Relaxed structures: RaMnTeO6

In RaMnTeO6 at 6 GPa, every Te atom was replaced by S, Se or W. Each began in the structure of RaMnTeO6, and the atoms and the lattice relaxed at 6 GPa within its symmetry.

RaMnTeO6 (P312), at 6 GPa, spin-polarized, relaxed in HSE06 (VASP):
{"group": "P312", "cell": {"a": 5.053, "c": 5.816}, "sites": [["Mn", "1d", "1/3", "2/3", 0.5], ["O", "6l", 0.0031, 0.389, 0.6843], ["Ra", "1a", 0, 0, 0], ["Te", "1f", "2/3", "1/3", 0.5]]}

RaMnTeO6 (P312), at 6 GPa, spin-polarized, relaxed in r2SCAN (VASP):
{"group": "P312", "cell": {"a": 5.063, "c": 5.826}, "sites": [["Mn", "1d", "1/3", "2/3", 0.5], ["O", "6l", 0.0037, 0.3893, 0.6856], ["Ra", "1a", 0, 0, 0], ["Te", "1f", "2/3", "1/3", 0.5]]}

RaMnTeO6 (P312), at 6 GPa, spin-polarized, relaxed in BEEF-vdW (VASP):
{"group": "P312", "cell": {"a": 5.137, "c": 5.833}, "sites": [["Mn", "1d", "1/3", "2/3", 0.5], ["O", "6l", 0.0046, 0.3914, 0.6882], ["Ra", "1a", 0, 0, 0], ["Te", "1f", "2/3", "1/3", 0.5]]}

RaMnSO6 (P312), at 6 GPa, spin-polarized, relaxed in HSE06 (VASP):
{"group": "P312", "cell": {"a": 4.727, "c": 5.794}, "sites": [["Mn", "1d", "1/3", "2/3", 0.5], ["O", "6l", 0.4003, 0.0351, 0.6651], ["Ra", "1a", 0, 0, 0], ["S", "1f", "2/3", "1/3", 0.5]]}

RaMnSO6 (P312), at 6 GPa, spin-polarized, relaxed in PBEsol (VASP):
{"group": "P312", "cell": {"a": 4.739, "c": 5.753}, "sites": [["Mn", "1d", "1/3", "2/3", 0.5], ["O", "6l", 0.3986, 0.0325, 0.6686], ["Ra", "1a", 0, 0, 0], ["S", "1f", "2/3", "1/3", 0.5]]}

RaMnSO6 (P312), at 6 GPa, spin-polarized, relaxed in r2SCAN (VASP):
{"group": "P312", "cell": {"a": 4.743, "c": 5.818}, "sites": [["Mn", "1d", "1/3", "2/3", 0.5], ["O", "6l", 0.3991, 0.0335, 0.6663], ["Ra", "1a", 0, 0, 0], ["S", "1f", "2/3", "1/3", 0.5]]}

RaMnSO6 (P312), at 6 GPa, spin-polarized, relaxed in BEEF-vdW (VASP):
{"group": "P312", "cell": {"a": 4.806, "c": 5.826}, "sites": [["Mn", "1d", "1/3", "2/3", 0.5], ["O", "6l", 0.4008, 0.0342, 0.6678], ["Ra", "1a", 0, 0, 0], ["S", "1f", "2/3", "1/3", 0.5]]}

RaMnSeO6 (P312), at 6 GPa, spin-polarized, relaxed in HSE06 (VASP):
{"group": "P312", "cell": {"a": 4.876, "c": 5.837}, "sites": [["Mn", "1d", "1/3", "2/3", 0.5], ["O", "6l", 0.3925, 0.0145, 0.6754], ["Ra", "1a", 0, 0, 0], ["Se", "1f", "2/3", "1/3", 0.5]]}

RaMnSeO6 (P312), at 6 GPa, spin-polarized, relaxed in PBEsol (VASP):
{"group": "P312", "cell": {"a": 4.892, "c": 5.783}, "sites": [["Mn", "1d", "1/3", "2/3", 0.5], ["O", "6l", 0.3908, 0.0099, 0.6801], ["Ra", "1a", 0, 0, 0], ["Se", "1f", "2/3", "1/3", 0.5]]}

RaMnSeO6 (P312), at 6 GPa, spin-polarized, relaxed in BEEF-vdW (VASP):
{"group": "P312", "cell": {"a": 4.967, "c": 5.859}, "sites": [["Mn", "1d", "1/3", "2/3", 0.5], ["O", "6l", 0.3929, 0.0113, 0.6796], ["Ra", "1a", 0, 0, 0], ["Se", "1f", "2/3", "1/3", 0.5]]}

RaMnWO6 (P312), at 6 GPa, spin-polarized, relaxed in HSE06 (VASP):
{"group": "P312", "cell": {"a": 5.072, "c": 5.705}, "sites": [["Mn", "1d", "1/3", "2/3", 0.5], ["O", "6l", 0.0035, 0.399, 0.6896], ["Ra", "1a", 0, 0, 0], ["W", "1f", "2/3", "1/3", 0.5]]}

RaMnWO6 (P312), at 6 GPa, spin-polarized, relaxed in PBEsol (VASP):
{"group": "P312", "cell": {"a": 5.074, "c": 5.617}, "sites": [["Mn", "1d", "1/3", "2/3", 0.5], ["O", "6l", 0.0051, 0.4015, 0.6945], ["Ra", "1a", 0, 0, 0], ["W", "1f", "2/3", "1/3", 0.5]]}

RaMnWO6 (P312), at 6 GPa, spin-polarized, relaxed in r2SCAN (VASP):
{"group": "P312", "cell": {"a": 5.089, "c": 5.692}, "sites": [["Mn", "1d", "1/3", "2/3", 0.5], ["O", "6l", 0.0042, 0.4006, 0.6915], ["Ra", "1a", 0, 0, 0], ["W", "1f", "2/3", "1/3", 0.5]]}

RaMnWO6 (P312), at 6 GPa, spin-polarized, relaxed in BEEF-vdW (VASP):
{"group": "P312", "cell": {"a": 5.145, "c": 5.72}, "sites": [["Mn", "1d", "1/3", "2/3", 0.5], ["O", "6l", 0.0027, 0.4001, 0.6921], ["Ra", "1a", 0, 0, 0], ["W", "1f", "2/3", "1/3", 0.5]]}
